Relaxed structures from a DFT study of Ni on Ga's site in GaAl7N8 (Cm)

They can include metastable forms and reference structures, such as a clean host or a free molecule. Learned potentials proposed many of the starting structures, and made any amorphous part.

A periodic cell (Al28Ga3N32Ni, charge -1, atomic moments summing to 1.8 μB), relaxed in r2SCAN:
64
Lattice="-5.0094 -6.2314 -5.3961 5.0094 -6.2314 5.3961 -5.0098 -6.2314 5.3975" pbc="T T T"
Al -5.004 -7.788 -2.704
N -4.38 -9.351 -1.83
Al -2.486 -9.349 -1.8
N -4.413 -6.23 -1.798
Al -2.511 -6.229 -1.806
Al -2.486 -3.11 -1.8
Al -4.993 -12.461 0.004
Ga -5.012 -9.356 -0.002
N -6.965 -9.347 -0.002
N -1.897 -9.347 0.002
Al -4.996 -6.23 -0.001
N -1.956 -6.23 -0.002
Ga -0.002 -6.23 -0.003
N -1.898 -3.112 0.002
Al -7.532 -10.911 0.908
N -4.394 -10.932 0.929
Al -2.484 -10.918 0.9
N -4.392 -7.767 0.901
Al -2.499 -7.796 0.902
N 0.618 -7.811 0.918
Al -2.499 -4.663 0.902
N 0.618 -4.65 0.918
N 0.623 -10.833 0.957
N 0.622 -1.628 0.96
N -6.901 -14.015 2.708
Al -5.002 -14.019 2.704
N -1.899 -14.024 2.709
N -6.9 -10.907 2.707
Al -5.002 -10.902 2.704
N -1.898 -10.897 2.709
Al 0.006 -10.903 2.691
Al -4.999 -7.778 2.689
N -1.888 -7.798 2.695
Al 0.011 -7.791 2.699
N -1.888 -4.661 2.695
Al 0.011 -4.668 2.699
N -4.355 -6.229 3.451
N -4.415 -15.58 3.594
Al -2.511 -15.578 3.593
N -4.38 -12.461 3.56
Al -2.483 -12.461 3.594
N -4.416 -9.342 3.595
Al -2.512 -9.344 3.593
N 0.629 -9.341 3.565
Al -2.495 -6.229 3.584
N 0.593 -6.23 3.59
Al 2.512 -6.229 3.607
Ni -4.987 -6.231 5.35
Al -4.997 -15.592 5.406
N -1.897 -12.461 5.4
Al -4.997 -9.332 5.407
N -1.956 -9.343 5.394
Ga -0.003 -9.336 5.394
N -1.899 -6.23 5.396
N 3.009 -6.23 5.396
Al -2.5 -14.019 6.301
Al -2.5 -10.904 6.301
N 0.617 -10.924 6.297
Al -2.523 -7.781 6.305
N 0.615 -7.759 6.325
Al 2.525 -7.774 6.297
N -1.895 -14.016 8.092
N -1.895 -10.906 8.092
Al 0.01 -10.911 8.084

A periodic cell (Al28Ga3N32Ni, charge +1, atomic moments summing to 1.7 μB), relaxed in r2SCAN:
64
Lattice="-5.0094 -6.2314 -5.3961 5.0094 -6.2314 5.3961 -5.0098 -6.2314 5.3975" pbc="T T T"
Al -5.015 -7.78 -2.677
N -4.385 -9.342 -1.842
Al -2.489 -9.338 -1.808
N -4.413 -6.23 -1.797
Al -2.509 -6.23 -1.806
Al -2.489 -3.121 -1.808
N -1.877 -12.455 0.003
N -6.971 -9.356 0.003
Ga -5.005 -9.347 -0.003
N -1.902 -9.33 -0.004
Al -5.004 -6.231 0.006
N -1.954 -6.229 -0.007
Ga -0.004 -6.23 -0.005
N -1.9 -3.125 -0.005
Al -7.502 -10.918 0.896
N -4.366 -10.943 0.908
Al -2.47 -10.864 0.921
N 0.571 -10.887 0.905
N -4.397 -7.757 0.926
Al -2.502 -7.78 0.904
N 0.616 -7.821 0.923
Al -2.502 -4.678 0.904
N 0.616 -4.64 0.923
N 0.58 -1.576 0.906
N -6.909 -14.012 2.685
Al -4.997 -14.009 2.691
N -1.895 -14.025 2.711
N -6.911 -10.911 2.685
Al -4.997 -10.914 2.691
N -1.897 -10.896 2.711
Al -0.008 -10.913 2.722
Al -5.014 -7.81 2.699
N -1.9 -7.783 2.704
Al 0.011 -7.79 2.702
N -1.901 -4.677 2.704
Al 0.011 -4.67 2.702
N -4.415 -15.567 3.589
Al -2.51 -15.581 3.593
N -4.386 -12.461 3.557
Al -2.491 -12.461 3.601
N -4.415 -9.356 3.589
Al -2.51 -9.341 3.594
N 0.624 -9.35 3.552
N -4.417 -6.231 3.578
Al -2.479 -6.231 3.602
N 0.623 -6.23 3.604
Al 2.531 -6.228 3.554
Al -5.016 -15.554 5.376
N -1.901 -12.462 5.4
Al -5.012 -9.367 5.377
N -1.959 -9.336 5.398
Ga 0.005 -9.344 5.393
Ni -4.993 -6.229 5.395
N -1.896 -6.231 5.396
Al 0.012 -6.229 5.392
Al -2.501 -14.017 6.298
Al -2.5 -10.906 6.297
N 0.613 -10.934 6.322
Al -2.494 -7.777 6.293
Al 2.541 -7.823 6.318
N 0.645 -7.747 6.304
N -1.895 -14.024 8.094
N -1.895 -10.896 8.093
Al -0.005 -10.882 8.094

A periodic cell (Al28Ga3N32Ni, charge +1, atomic moments summing to 3.4 μB), relaxed in r2SCAN:
64
Lattice="-5.0094 -6.2314 -5.3961 5.0094 -6.2314 5.3961 -5.0098 -6.2314 5.3975" pbc="T T T"
Al -5.006 -7.779 -2.682
Al -7.516 -9.35 -1.806
N -4.386 -9.344 -1.843
Al -2.49 -9.345 -1.809
N -4.411 -6.23 -1.8
Al -2.507 -6.23 -1.803
Al -2.49 -3.114 -1.808
N -6.899 -12.461 0.004
N -6.972 -9.352 0
Ga -5.01 -9.344 -0.004
N -1.904 -9.346 -0.003
Al -5.001 -6.23 0.002
N -1.95 -6.23 -0.005
N -1.904 -3.114 -0.002
Al -7.497 -10.917 0.904
N -4.385 -10.936 0.916
Al -2.494 -10.883 0.92
N 0.594 -10.88 0.894
N -4.393 -7.755 0.927
Al -2.497 -7.784 0.906
N 0.618 -7.82 0.92
Al -2.497 -4.676 0.906
N 0.618 -4.639 0.919
N 0.594 -1.579 0.893
N -6.91 -14.015 2.695
Al -5.005 -14.012 2.698
N -1.889 -14.023 2.703
N -6.911 -10.907 2.695
Al -5.006 -10.911 2.698
N -1.89 -10.899 2.703
Al 0.003 -10.912 2.715
Al -5.016 -7.798 2.698
N -1.894 -7.79 2.7
Al 0.01 -7.786 2.697
N -1.894 -4.669 2.7
Al 0.01 -4.673 2.697
N -4.412 -15.575 3.589
N -4.381 -12.461 3.555
Al -2.487 -12.461 3.599
N -4.412 -9.347 3.588
Al -2.507 -9.34 3.59
N 0.623 -9.347 3.553
N -4.372 -6.23 3.588
Al -2.457 -6.229 3.601
N 0.61 -6.229 3.597
Al 2.513 -6.23 3.57
Al -5.014 -15.554 5.377
Ga -5.011 -12.461 5.392
N -1.897 -12.461 5.398
Al -5.015 -9.368 5.376
N -1.963 -9.338 5.396
Ga -0.001 -9.347 5.393
Ni -5.008 -6.23 5.394
Al 0.014 -6.23 5.391
N 3.087 -6.23 5.396
Al -2.499 -14.014 6.3
Al -2.499 -10.908 6.3
N 0.616 -10.936 6.323
Al -2.487 -7.774 6.3
N 0.625 -7.756 6.313
Al 2.516 -7.808 6.316
N -1.895 -14.019 8.096
N -1.895 -10.904 8.096
Al -0.006 -10.893 8.095

A periodic cell (Al28Ga3N32Ni, charge +3), relaxed in r2SCAN:
64
Lattice="-5.0094 -6.2314 -5.3961 5.0094 -6.2314 5.3961 -5.0098 -6.2314 5.3975" pbc="T T T"
Al -5.04 -7.775 -2.648
N -4.398 -9.345 -1.854
Al -2.503 -9.347 -1.812
N -4.418 -6.242 -1.792
Al -2.513 -6.242 -1.803
Al -2.503 -3.137 -1.814
N -6.977 -9.365 0
Ga -5.011 -9.352 -0.006
N -1.914 -9.344 -0.007
N -1.956 -6.24 -0.006
Ga -0.018 -6.241 -0.012
N -1.913 -3.137 -0.008
N -4.374 -10.951 0.901
N 0.575 -10.965 0.855
Al -7.451 -10.935 0.89
Al -2.493 -10.854 0.931
N -4.405 -7.758 0.942
Al -2.51 -7.786 0.907
N 0.608 -7.847 0.923
Al -2.509 -4.695 0.907
N 0.609 -4.634 0.922
N 0.575 -1.514 0.855
N -6.922 -14.024 2.684
Al -5.005 -14.014 2.687
N -1.903 -14.033 2.703
N -6.924 -10.923 2.683
Al -5.007 -10.931 2.687
N -1.904 -10.913 2.703
Al -0.03 -10.94 2.746
Al -5.042 -7.858 2.697
N -1.917 -7.795 2.707
Al -0.004 -7.805 2.701
N -1.917 -4.688 2.707
Al -0.004 -4.678 2.701
N 0.612 -9.37 3.539
Al 2.503 -6.241 3.526
N -4.419 -15.573 3.584
Al -2.516 -15.589 3.591
N -4.397 -12.472 3.556
Al -2.506 -12.473 3.603
N -4.42 -9.372 3.584
Al -2.517 -9.357 3.592
Al -2.428 -6.241 3.617
N 0.612 -6.241 3.594
N -4.426 -6.24 3.677
Al -5.044 -15.544 5.34
Al -5.043 -9.399 5.341
N -1.915 -12.474 5.4
Al -0.012 -12.473 5.409
Ga 0 -9.362 5.388
N -1.967 -9.349 5.396
N -1.872 -6.241 5.397
Al 0.025 -6.242 5.384
N 3.163 -6.24 5.394
Ni 4.999 -6.241 5.398
Al -2.505 -14.029 6.296
N 0.605 -10.955 6.337
Al -2.504 -10.918 6.295
Al 2.518 -7.859 6.327
Al -2.439 -7.779 6.286
N 0.637 -7.764 6.297
N -1.906 -14.035 8.098
N -1.906 -10.91 8.097
Al -0.033 -10.854 8.091

A periodic cell (Al28Ga3N32Ni, charge -3), relaxed in r2SCAN:
64
Lattice="-5.0094 -6.2314 -5.3961 5.0094 -6.2314 5.3961 -5.0098 -6.2314 5.3975" pbc="T T T"
Al -4.986 -7.779 -2.728
Al -7.511 -9.357 -1.805
N -4.377 -9.341 -1.814
Al -2.492 -9.34 -1.803
N -4.419 -6.231 -1.77
Al -2.52 -6.23 -1.796
Al -2.491 -3.118 -1.802
N -6.825 -12.461 0.014
Al -4.892 -12.462 0.003
N -6.96 -9.358 -0.013
Ga -5.017 -9.339 0.014
N -1.918 -9.329 0.007
Al -5.003 -6.23 0.037
N -1.969 -6.23 0.01
Ga -0.009 -6.232 -0.005
N -1.916 -3.13 0.008
N -2.214 -12.462 0.08
Al -7.545 -10.934 0.896
Al -2.491 -10.896 0.919
N -4.411 -7.764 0.945
Al -2.516 -7.79 0.928
N 0.605 -7.825 0.885
Al -2.516 -4.67 0.929
N 0.605 -4.64 0.884
N -4.405 -10.901 0.95
N 0.652 -10.823 0.972
N 0.652 -1.642 0.972
N -6.898 -14.003 2.717
Al -5.007 -14.027 2.708
N -1.886 -14.03 2.722
N -6.898 -10.919 2.718
Al -5.007 -10.895 2.709
N -1.887 -10.892 2.721
Al 0.023 -10.913 2.669
N -1.833 -7.814 2.689
Al 0.055 -7.799 2.686
Al 0.056 -4.662 2.685
N -1.832 -4.645 2.69
Al -5.021 -7.73 2.804
N -4.17 -6.23 3.392
N -4.4 -15.565 3.592
N -4.379 -12.461 3.554
Al -2.479 -12.461 3.585
N -4.402 -9.355 3.595
N 0.633 -9.351 3.582
Al -2.502 -9.333 3.589
Al -2.39 -6.229 3.602
N 0.628 -6.23 3.561
Al 2.621 -6.229 3.644
Al -5.007 -15.666 5.393
N -1.908 -12.462 5.396
Ga -0.008 -9.353 5.411
Al -5.005 -9.264 5.398
N -1.951 -9.333 5.381
Al -2.518 -14.037 6.281
Al -2.518 -10.886 6.279
N 0.598 -10.928 6.343
Al -2.537 -7.758 6.292
N 0.605 -7.791 6.346
Al 2.518 -7.796 6.316
N -1.93 -14.049 8.055
N -1.934 -10.872 8.052
Al -0.014 -10.96 8.205
Ni -0.316 -12.435 10.355

A periodic cell (Al28Ga3N32Ni, charge -2, atomic moments summing to 1 μB), relaxed in r2SCAN:
64
Lattice="-5.0094 -6.2314 -5.3961 5.0094 -6.2314 5.3961 -5.0098 -6.2314 5.3975" pbc="T T T"
Al -4.989 -7.781 -2.733
N -4.38 -9.352 -1.832
Al -7.512 -9.347 -1.806
Al -2.488 -9.348 -1.804
N -4.411 -6.233 -1.781
Al -2.511 -6.232 -1.802
Al -2.484 -3.114 -1.794
N -6.885 -12.461 0
Ga -5.01 -9.355 -0.007
N -6.957 -9.349 -0.006
N -1.91 -9.338 0.002
Al -4.997 -6.232 0.017
N -1.961 -6.23 0.005
Ga -0.004 -6.237 -0.005
N -1.9 -3.12 0.007
Al -7.523 -10.915 0.914
N -4.4 -10.926 0.934
Al -2.483 -10.92 0.89
N -4.397 -7.775 0.907
Al -2.505 -7.797 0.908
N 0.611 -7.822 0.9
Al -2.51 -4.665 0.913
N 0.612 -4.654 0.903
N 0.666 -10.784 1.015
N 0.642 -1.647 0.958
N -6.896 -14.012 2.709
Al -5 -14.022 2.703
N -1.888 -14.025 2.706
N -6.889 -10.911 2.719
Al -4.996 -10.907 2.707
N -1.893 -10.901 2.707
Al 0.016 -10.907 2.7
Al -4.996 -7.786 2.709
N -1.874 -7.809 2.692
Al 0.019 -7.804 2.688
N -1.88 -4.663 2.697
Al 0.015 -4.668 2.688
N -4.319 -6.264 3.423
N -4.399 -15.566 3.587
N -4.374 -12.465 3.558
Al -2.476 -12.466 3.59
N -4.409 -9.356 3.594
Al -2.507 -9.347 3.59
N 0.633 -9.34 3.584
Al -2.489 -6.241 3.591
N 0.587 -6.234 3.569
Al 2.513 -6.228 3.607
Ni -5.098 -18.485 5.259
Al -5.003 -15.645 5.394
N -1.9 -12.464 5.4
Al -4.991 -9.303 5.409
N -1.952 -9.345 5.389
Ga -0.005 -9.344 5.409
Al 0.042 -6.233 5.395
N 2.916 -6.233 5.391
Al -2.508 -14.028 6.297
Al -2.507 -10.9 6.296
N 0.607 -10.927 6.325
Al -2.542 -7.774 6.296
N 0.613 -7.767 6.33
Al 2.53 -7.774 6.293
N -1.898 -14.022 8.088
N -1.908 -10.904 8.082
Al 0.004 -10.936 8.154

A periodic cell (Al28Ga3N32Ni, atomic moments summing to 2.6 μB), relaxed in r2SCAN:
64
Lattice="-5.0094 -6.2314 -5.3961 5.0094 -6.2314 5.3961 -5.0098 -6.2314 5.3975" pbc="T T T"
Al -5.008 -7.785 -2.693
N -4.381 -9.345 -1.84
Al -2.486 -9.344 -1.805
N -4.414 -6.23 -1.799
Al -2.509 -6.23 -1.807
Al -2.486 -3.115 -1.805
N -6.899 -12.461 0.001
N -6.965 -9.347 -0.003
Ga -5.009 -9.347 -0.002
N -1.9 -9.342 -0.001
Al -5.001 -6.23 0.004
N -1.954 -6.23 -0.004
N -1.9 -3.117 -0.001
Al -7.508 -10.912 0.899
N -4.386 -10.935 0.919
Al -2.489 -10.897 0.904
N 0.613 -10.871 0.92
N -4.393 -7.757 0.921
Al -2.498 -7.789 0.904
N 0.617 -7.82 0.919
Al -2.498 -4.671 0.904
N 0.617 -4.64 0.919
N 0.613 -1.589 0.919
N -6.906 -14.014 2.696
Al -5.002 -14.016 2.698
N -1.895 -14.023 2.702
N -6.906 -10.908 2.696
Al -5.002 -10.907 2.697
N -1.895 -10.899 2.702
Al 0.002 -10.907 2.703
Al -5.006 -7.79 2.703
N -1.895 -7.79 2.7
Al 0.008 -7.789 2.7
N -1.895 -4.669 2.7
Al 0.008 -4.67 2.7
N -4.414 -15.574 3.592
Al -2.51 -15.577 3.59
N -4.382 -12.461 3.556
Al -2.487 -12.461 3.594
N -4.414 -9.348 3.591
Al -2.509 -9.345 3.59
N 0.628 -9.346 3.556
N -4.382 -6.23 3.558
Al -2.482 -6.229 3.6
N 0.603 -6.23 3.593
Al 2.511 -6.23 3.586
Al -5.005 -15.576 5.389
Ga -5.012 -12.461 5.392
N -1.899 -12.461 5.398
Al -5.005 -9.346 5.388
N -1.955 -9.343 5.393
Ga 0 -9.344 5.394
Al 0.016 -6.23 5.395
N 3.056 -6.23 5.393
Al -2.498 -14.017 6.3
Al -2.498 -10.905 6.3
N 0.617 -10.934 6.317
Al -2.499 -7.778 6.295
N 0.623 -7.757 6.315
Al 2.52 -7.794 6.3
N -1.894 -14.017 8.094
N -1.895 -10.904 8.094
Al 0.003 -10.9 8.099
Ni -0.001 -12.461 10.791

A periodic cell (Al28Ga3N32Ni, charge +2, atomic moments summing to 0.9 μB), relaxed in r2SCAN:
64
Lattice="-5.0094 -6.2314 -5.3961 5.0094 -6.2314 5.3961 -5.0098 -6.2314 5.3975" pbc="T T T"
Al -5.03 -7.763 -2.653
N -4.39 -9.334 -1.854
Al -2.494 -9.336 -1.815
N -4.413 -6.228 -1.786
Al -2.508 -6.228 -1.802
Al -2.494 -3.12 -1.813
N -6.977 -9.36 0
Ga -5.007 -9.347 -0.009
N -1.906 -9.335 -0.009
N -1.951 -6.228 -0.006
Ga -0.01 -6.229 -0.011
N -1.907 -3.12 -0.008
Al -7.47 -10.927 0.898
N -4.366 -10.942 0.904
Al -2.477 -10.858 0.925
N 0.574 -10.949 0.903
N -4.398 -7.756 0.92
Al -2.503 -7.779 0.902
N 0.613 -7.837 0.919
Al -2.504 -4.678 0.902
N 0.611 -4.62 0.919
N 0.574 -1.507 0.9
N -6.912 -14.009 2.685
Al -4.998 -14.004 2.69
N -1.902 -14.021 2.709
N -6.912 -10.91 2.687
Al -4.998 -10.915 2.689
N -1.902 -10.897 2.708
Al -0.02 -10.923 2.743
Al -5.027 -7.823 2.679
N -1.906 -7.782 2.702
Al 0.005 -7.791 2.699
N -1.907 -4.674 2.701
Al 0.005 -4.665 2.7
N 0.619 -9.354 3.543
Al 2.528 -6.229 3.535
N -4.417 -15.571 3.582
Al -2.514 -15.58 3.59
N -4.39 -12.459 3.558
Al -2.5 -12.459 3.603
N -4.418 -9.349 3.582
Al -2.514 -9.339 3.59
N -4.425 -6.23 3.593
Al -2.457 -6.228 3.599
N 0.625 -6.229 3.592
Al -5.032 -15.556 5.351
N -1.909 -12.459 5.4
Al -0.003 -12.46 5.405
Al -5.033 -9.362 5.351
N -1.967 -9.327 5.396
Ga 0.002 -9.341 5.388
Ni -4.989 -6.227 5.369
N -1.881 -6.228 5.387
Al 0.023 -6.227 5.382
N 3.162 -6.227 5.387
Al -2.501 -14.018 6.292
Al -2.502 -10.9 6.291
N 0.61 -10.933 6.317
Al -2.461 -7.76 6.293
Al 2.531 -7.828 6.322
N 0.642 -7.745 6.3
N -1.9 -14.026 8.087
N -1.9 -10.894 8.086
Al -0.019 -10.865 8.076

A periodic cell (Al28Ga3N32Ni, charge -2, atomic moments summing to 1 μB), relaxed in r2SCAN:
64
Lattice="-5.0094 -6.2314 -5.3961 5.0094 -6.2314 5.3961 -5.0098 -6.2314 5.3975" pbc="T T T"
Al -4.993 -7.782 -2.718
N -4.379 -9.351 -1.823
Al -2.487 -9.348 -1.8
N -4.41 -6.23 -1.784
Al -2.511 -6.229 -1.803
Al -2.487 -3.111 -1.8
Ga -5.011 -9.351 0.002
N -6.958 -9.346 -0.008
N -1.901 -9.341 0.003
Al -4.995 -6.23 0.014
N -1.959 -6.23 0.003
N -1.902 -3.118 0.003
Al -7.534 -10.913 0.907
N -4.4 -10.925 0.934
Al -2.483 -10.919 0.892
N -4.397 -7.769 0.914
Al -2.505 -7.797 0.908
N 0.614 -7.812 0.904
Al -2.505 -4.663 0.909
N 0.613 -4.649 0.904
N 0.657 -10.794 0.983
N 0.656 -1.666 0.983
N -6.893 -14.012 2.715
Al -4.999 -14.021 2.705
N -1.893 -14.024 2.705
N -6.893 -10.909 2.715
Al -4.999 -10.901 2.705
N -1.893 -10.898 2.705
Al 0.017 -10.91 2.678
Al -4.998 -7.766 2.728
N -1.879 -7.803 2.693
Al 0.015 -7.798 2.689
N -1.879 -4.656 2.694
Al 0.015 -4.662 2.689
N -4.323 -6.23 3.427
N -4.406 -15.571 3.592
Al -2.506 -15.577 3.59
N -4.375 -12.461 3.557
Al -2.477 -12.461 3.588
N -4.407 -9.351 3.592
Al -2.506 -9.345 3.59
N 0.63 -9.34 3.573
Al -2.494 -6.23 3.59
N 0.584 -6.23 3.569
Al 2.511 -6.229 3.605
Ni 4.93 -6.229 5.318
Al -4.993 -15.627 5.403
Ga -5.012 -12.461 5.393
N -1.899 -12.461 5.398
Al -4.993 -9.296 5.403
N -1.949 -9.345 5.388
Ga -0.003 -9.34 5.398
N -1.878 -6.23 5.396
Al 0.04 -6.23 5.394
N 2.909 -6.23 5.387
Al -2.505 -14.024 6.297
Al -2.505 -10.899 6.297
N 0.612 -10.922 6.31
Al -2.525 -7.778 6.303
N 0.609 -7.767 6.33
Al 2.526 -7.771 6.288
N -1.901 -14.02 8.086
N -1.901 -10.902 8.085
Al 0.011 -10.925 8.125

A periodic cell (Al28Ga3N32Ni, charge -2, atomic moments summing to 1 μB), relaxed in r2SCAN:
64
Lattice="-5.0094 -6.2314 -5.3961 5.0094 -6.2314 5.3961 -5.0098 -6.2314 5.3975" pbc="T T T"
Al -4.993 -7.806 -2.698
Al -7.515 -9.364 -1.808
N -4.371 -9.371 -1.819
Al -2.481 -9.366 -1.796
Al -2.514 -6.25 -1.805
N -4.413 -6.248 -1.782
Al -2.488 -3.137 -1.807
N -6.957 -9.368 -0.012
Ga -5.009 -9.371 0.008
N -1.899 -9.365 0.005
Al -4.996 -6.253 0.017
N -1.962 -6.253 0.001
N -1.908 -3.148 -0.003
Al -2.468 -10.952 0.89
Al -7.554 -10.937 0.896
N -4.387 -10.948 0.927
N -4.404 -7.79 0.93
Al -2.51 -7.819 0.911
N 0.613 -7.821 0.897
Al -2.504 -4.686 0.906
N 0.613 -4.655 0.896
N 0.643 -10.824 0.957
N 0.653 -1.679 1.002
N -6.89 -14.033 2.714
Al -4.996 -14.037 2.698
N -1.89 -14.046 2.705
N -6.895 -10.935 2.705
Al -4.998 -10.925 2.693
N -1.887 -10.921 2.701
Al 0.022 -10.93 2.66
N -1.876 -7.819 2.695
Al 0.019 -7.815 2.682
N -1.868 -4.669 2.689
Al 0.024 -4.676 2.683
Al -5.008 -7.78 2.764
N -4.298 -6.21 3.399
N -4.409 -15.586 3.589
N -4.376 -12.481 3.552
Al -2.477 -12.48 3.583
N -4.394 -9.386 3.58
Al -2.499 -9.37 3.586
N 0.631 -9.36 3.56
Al 2.519 -6.259 3.6
Al -2.472 -6.238 3.586
N 0.589 -6.248 3.565
Ni -5.087 -6.513 5.153
Al -4.989 -15.635 5.407
Ga -5.013 -12.471 5.387
N -1.899 -12.479 5.393
N -1.948 -9.361 5.388
Ga 0.001 -9.355 5.384
Al -5.001 -9.296 5.386
N 2.929 -6.264 5.387
N -1.871 -6.249 5.393
Al 0.047 -6.249 5.39
Al -2.506 -14.043 6.287
Al -2.506 -10.918 6.292
N 0.612 -10.936 6.297
Al -2.518 -7.793 6.304
N 0.613 -7.787 6.324
Al 2.529 -7.799 6.288
N -1.911 -14.049 8.072
N -1.894 -10.92 8.085
Al 0.016 -10.919 8.095

A periodic cell (Al56Ga7N64Ni, charge -1, atomic moments summing to 1.8 μB), relaxed in r2SCAN:
128
Lattice="-10.0192 -6.2314 0.0014 10.0192 -6.2314 -0.0014 -0.0004 -6.2314 10.7936" pbc="T T T"
Ni 0.025 -12.428 0.023
N -1.906 -9.339 0.001
Al 0.006 -9.345 0.013
N -6.918 -6.228 0.005
Al -5.018 -6.231 0.002
N 3.117 -6.23 -0.002
Al 5.036 -6.231 0
Al 0.003 -3.101 0.001
Al -2.48 -10.917 0.897
Al 2.485 -10.901 0.909
Al -7.541 -7.787 0.901
N -4.396 -7.754 0.923
Al -2.503 -7.793 0.902
N 0.615 -7.799 0.921
Al 2.508 -7.785 0.901
N 5.625 -7.765 0.925
Al 7.538 -7.78 0.892
N -4.396 -4.708 0.923
Al -2.502 -4.669 0.901
Al 2.507 -4.674 0.899
N 5.627 -4.698 0.924
N 0.614 -4.648 0.918
N 0.619 -1.645 0.937
N 0.633 -10.781 0.975
N -1.902 -10.898 2.707
Al 0.003 -10.892 2.697
N 3.12 -10.909 2.706
N -6.905 -7.785 2.701
Al -5.01 -7.786 2.699
N -1.898 -7.793 2.698
Al 0.006 -7.791 2.701
N 3.109 -7.787 2.7
Al 5.013 -7.789 2.696
N 8.117 -7.794 2.702
Al -5.006 -4.676 2.701
N -1.898 -4.67 2.697
Al 0.005 -4.667 2.696
N 3.109 -4.677 2.699
Al 5.013 -4.674 2.695
Al 0.003 -1.556 2.678
Al -2.485 -12.463 3.591
N 0.593 -12.461 3.597
Al 2.494 -12.462 3.588
Al -7.503 -9.343 3.594
N -4.419 -9.346 3.596
Al -2.513 -9.349 3.592
N 0.623 -9.337 3.58
Al 2.516 -9.35 3.597
N 5.603 -9.347 3.596
Al 7.51 -9.344 3.589
N -4.377 -6.232 3.559
Al -2.48 -6.231 3.597
N 0.593 -6.228 3.599
Al 2.496 -6.231 3.592
N 5.633 -6.231 3.559
N 0.623 -3.115 3.566
N -1.901 -12.464 5.398
Al 0.007 -12.465 5.39
N 3.056 -12.464 5.392
N -1.962 -9.351 5.395
N -6.911 -9.348 5.399
Al -5.005 -9.347 5.396
Ga -0.005 -9.344 5.402
N 3.11 -9.349 5.4
Al 5.016 -9.348 5.396
N 8.061 -9.347 5.393
Ga -5.01 -6.231 5.393
N -1.903 -6.234 5.4
Al 0.006 -6.233 5.405
N 3.049 -6.234 5.396
Ga 5.005 -6.233 5.394
Ga -0.002 -3.119 5.395
Al -2.5 -14.018 6.302
N 0.614 -13.988 6.318
Al 2.507 -14.024 6.301
Al -7.516 -10.902 6.308
N -4.397 -10.874 6.32
Al -2.503 -10.911 6.302
N 0.614 -10.941 6.317
Al 2.507 -10.904 6.302
N 5.626 -10.873 6.317
Al 7.522 -10.909 6.305
N -4.396 -7.823 6.317
Al -2.5 -7.789 6.306
N 0.612 -7.763 6.319
Al 2.502 -7.796 6.309
N 5.626 -7.822 6.318
N 0.612 -4.701 6.319
N -1.896 -14.016 8.096
Al 0.006 -14.024 8.097
N 3.112 -14.028 8.094
N -6.907 -10.903 8.099
Al -5.013 -10.905 8.099
N -1.897 -10.915 8.095
Al 0.005 -10.909 8.095
N 3.114 -10.902 8.094
Al 5.015 -10.907 8.097
N 8.117 -10.908 8.094
Al -5.006 -7.791 8.098
N -1.905 -7.795 8.094
Al -0.001 -7.78 8.114
N 3.118 -7.799 8.098
Al 5.011 -7.794 8.098
Al 0.003 -4.696 8.114
N 0.631 -6.247 8.907
Al -2.483 -15.583 8.995
N 0.59 -15.577 8.995
Al 2.492 -15.582 8.991
Al -7.527 -12.469 8.997
N -4.419 -12.465 8.994
Al -2.517 -12.465 8.989
N 0.628 -12.466 8.953
Al 2.528 -12.465 8.992
N 5.599 -12.465 8.983
Al 7.523 -12.468 9.003
N -4.386 -9.35 8.954
N 0.59 -9.358 8.988
Al -2.488 -9.35 8.992
Al 2.491 -9.348 8.989
N 5.638 -9.348 8.954
N 3.058 -15.575 10.786
Ga 5.006 -15.577 10.792
N -1.959 -12.463 10.787
Ga -0.003 -12.457 10.79
N 8.016 -12.466 10.785
N -1.909 -9.356 10.79
N 3.058 -9.347 10.785
Ga 5.006 -9.348 10.792
